Relaxed structures: I41/a BaMoO4(112) on C2/c LaNbO4(010)

1 cell of BaMoO4(112) on 2 of LaNbO4(010), with [11-1] along [100]; the film is strained by +2.4% and −4.5% in the plane and +0.9% along its normal. The learned potential PET-MAD placed the film on the substrate, for up to three pairs of terminations. DFT then relaxed up to 6 Å on each side of the interface, with the rest of the substrate held and the rest of the film rigid, and the same atoms of each slab alone.

The interface (12 Ba, 16 La, 12 Mo, 16 Nb and 112 O atoms), relaxed in r2SCAN+rVV10:
168
Lattice="-4.7843 5.5417 0 -5.6009 -5.5417 0 0 0 56" pbc="T T F"
O -5.529 -1.071 6.606
O -7.452 1.091 6.605
O -2.26 1.091 6.605
O -5.12 4.471 6.606
La -4.101 -2.765 7.487
La -3.693 2.777 7.487
Nb -6.493 0.007 7.715
Nb -1.3 0.007 7.715
O -5.653 -4.271 8.51
O -7.733 -1.263 8.509
O -2.541 -1.263 8.509
O -5.245 1.27 8.51
O -5.057 -1.333 9.32
O -7.922 1.338 9.32
O -2.729 1.338 9.32
O -4.649 4.208 9.32
Nb -9.087 0.003 10.079
Nb -3.895 0.003 10.079
La -6.694 -2.767 10.406
La -6.285 2.774 10.406
O -5.488 -4.719 11.248
O -7.906 -0.821 11.249
O -2.714 -0.821 11.249
O -5.08 0.822 11.248
O -5.276 -1.942 12.288
O -7.706 1.942 12.288
O -2.513 1.942 12.288
O -4.867 3.599 12.288
La -6.491 0 13.154
La -1.298 0 13.154
Nb -4.099 -2.771 13.455
Nb -3.69 2.771 13.455
O -5.233 -4.08 14.272
O -8.157 -1.461 14.272
O -2.964 -1.461 14.272
O -4.825 1.461 14.272
O -5.56 -1.461 15.012
O -7.421 1.461 15.012
O -2.229 1.461 15.012
O -5.152 4.08 15.012
Nb -6.695 -2.771 15.83
Nb -6.287 2.771 15.83
La -9.087 0 16.13
La -3.894 0 16.13
O -5.518 -3.599 16.996
O -7.872 -1.942 16.996
O -2.679 -1.942 16.996
O -5.11 1.942 16.996
O -5.314 -0.829 18.021
O -7.668 0.828 18.021
O -2.475 0.828 18.021
O -4.906 4.713 18.021
La -4.099 -2.771 18.887
La -3.69 2.771 18.887
Nb -6.491 0 19.188
Nb -1.298 0 19.188
O -5.764 -4.232 20.005
O -7.625 -1.31 20.005
O -2.433 -1.31 20.005
O -5.356 1.31 20.005
O -5.029 -1.31 20.746
O -7.952 1.31 20.746
O -2.76 1.31 20.746
O -4.621 4.232 20.746
Nb -9.087 0 21.563
Nb -3.894 0 21.563
La -6.695 -2.771 21.864
La -6.287 2.771 21.864
O -5.48 -4.713 22.73
O -7.91 -0.829 22.73
O -2.718 -0.829 22.73
O -5.071 0.828 22.73
O -5.253 -1.932 23.699
O -7.718 1.936 23.701
O -2.511 1.956 23.847
O -4.834 3.614 23.806
La -6.498 -0.001 24.59
La -1.296 -0.005 24.642
Nb -4.1 -2.78 24.899
Nb -3.697 2.784 25.005
O -5.363 -4.033 25.66
O -2.84 -1.519 25.705
O -4.876 1.453 25.727
O -8.065 -1.481 25.819
O -5.343 -1.481 26.34
O -7.663 1.49 26.358
O -5.045 3.996 26.562
O -2.324 1.529 26.662
Nb -6.531 -2.752 27.207
Nb -6.433 2.745 27.21
La -3.942 0.048 27.589
La -9.024 -0.151 27.679
O -5.428 -3.722 28.328
O -5.825 1.379 28.31
O -2.616 -1.839 28.417
O -7.108 -1.561 28.483
O -4.068 3.346 29.226
O -3.922 0.175 30.082
O -1.064 -0.099 30.153
O -8.758 0.13 30.546
Ba -5.467 -3.104 30.84
Mo -3.695 3.961 30.814
Ba -6.253 1.162 30.897
Mo -2.549 -0.539 30.984
O -2.935 -2.25 31.246
O -7.919 -2.457 31.481
O -5.017 3.482 31.904
O -5.454 -0.849 32.534
O -2.455 0.167 32.599
O -7.478 1.283 33.394
O -5.475 -3.757 33.515
O -9.328 -0.84 34.132
Mo -5.241 -0.43 34.24
Ba -2.382 2.35 34.208
Mo -8.947 0.879 34.286
Ba -6.211 3.668 34.285
O -4.857 1.296 34.399
O -3.903 -1.352 34.933
O -6.672 -0.94 35.149
O -1.355 0.398 35.895
O -8.748 1.309 35.995
O -3.423 2.667 36.736
O -6.169 3.03 36.949
O -5.198 0.396 37.473
Ba -3.873 -1.99 37.622
Ba -7.67 -0.627 37.648
Mo -1.109 0.799 37.608
Mo -4.835 2.124 37.659
O -6.34 -3.014 37.787
O -10.166 -0.117 38.316
O -2.525 0.27 38.53
O -7.593 1.609 39.276
O -4.6 2.52 39.376
O -4.877 -1.664 40.117
O -7.622 -1.301 40.33
O -6.652 -3.935 40.854
Mo -6.288 -2.207 41.04
Ba -3.522 0.583 41.029
Mo -7.347 2.01 40.989
Ba -4.51 4.763 41.003
O -2.193 -1.804 41.168
O -6.018 1.094 41.697
O -8.763 1.481 41.911
O -3.445 2.82 42.656
O -6.054 -1.811 42.757
O -0.73 -0.453 43.498
O -3.475 -0.09 43.711
O -7.265 2.832 44.305
Mo -2.135 -0.974 44.437
Ba -5.987 0.389 44.367
Mo -3.224 3.205 44.369
Ba -4.96 -3.728 44.459
O -8.494 -0.612 44.542
O -7.463 -3.208 45.098
O -4.654 2.681 45.27
O -4.82 -1.434 46.061
O -1.877 -0.542 46.137
O -7.035 0.616 46.822
O -5.062 -4.509 47.123
Ba -1.888 1.765 47.724
Ba -5.839 2.851 47.673
O -8.971 -1.608 47.783
Mo -4.697 -1.031 47.797
Mo -8.465 0.127 47.799
O -4.341 0.715 48.051
O -3.329 -1.863 48.501
O -6.156 -1.603 48.587
O -8.228 0.684 49.392

The strained slab of I41/a BaMoO4(112) alone (12 Ba, 12 Mo and 48 O atoms), relaxed in r2SCAN+rVV10:
72
Lattice="-4.7843 5.5417 0 -5.6009 -5.5417 0 0 0 33.6" pbc="T T F"
O -3.938 3.443 6.739
O -1.198 0.144 7.582
O -4.024 0.424 7.65
O -3.007 -2.156 8.121
Mo -3.682 3.972 8.339
Ba -5.463 -3.209 8.395
Mo -2.665 -0.407 8.37
O -8.771 0.165 8.366
Ba -6.306 1.247 8.461
O -7.894 -2.487 8.987
O -5.095 3.464 9.333
O -5.481 -0.898 10.004
O -2.548 0.006 10.104
O -7.487 1.445 10.86
O -5.501 -3.757 11.017
O -9.249 -0.803 11.569
Mo -5.211 -0.478 11.704
Ba -2.401 2.317 11.657
Mo -8.921 0.921 11.754
O -4.857 1.255 11.844
Ba -6.145 3.717 11.773
O -3.884 -1.406 12.414
O -6.651 -0.943 12.625
O -1.333 0.395 13.37
O -8.726 1.306 13.471
O -3.402 2.664 14.213
O -6.147 3.027 14.425
O -5.177 0.393 14.949
Ba -3.851 -1.992 15.098
Ba -7.648 -0.63 15.124
Mo -1.087 0.796 15.084
Mo -4.813 2.122 15.135
O -6.318 -3.017 15.263
O -10.144 -0.119 15.792
O -2.504 0.268 16.006
O -7.571 1.606 16.751
O -4.579 2.517 16.852
O -4.855 -1.666 17.593
O -7.601 -1.304 17.806
O -6.63 -3.938 18.33
Mo -6.266 -2.209 18.516
Ba -3.501 0.581 18.505
Mo -7.325 2.007 18.465
Ba -4.488 4.76 18.479
O -2.171 -1.806 18.644
O -5.997 1.091 19.173
O -8.742 1.479 19.387
O -3.424 2.817 20.132
O -6.032 -1.814 20.233
O -0.708 -0.456 20.974
O -3.453 -0.093 21.187
Ba -5.965 0.386 21.843
O -7.243 2.829 21.781
Mo -3.203 3.202 21.845
Ba -4.939 -3.731 21.935
Mo -2.114 -0.976 21.913
O -8.472 -0.615 22.018
O -7.442 -3.21 22.574
O -4.632 2.679 22.746
O -4.799 -1.437 23.537
O -1.855 -0.545 23.613
O -7.013 0.614 24.298
O -5.04 -4.511 24.599
Ba -5.817 2.849 25.149
Ba -1.866 1.763 25.2
O -8.949 -1.611 25.259
Mo -4.675 -1.034 25.273
Mo -8.444 0.124 25.275
O -4.32 0.713 25.527
O -3.308 -1.866 25.977
O -6.134 -1.606 26.063
O -8.206 0.681 26.868
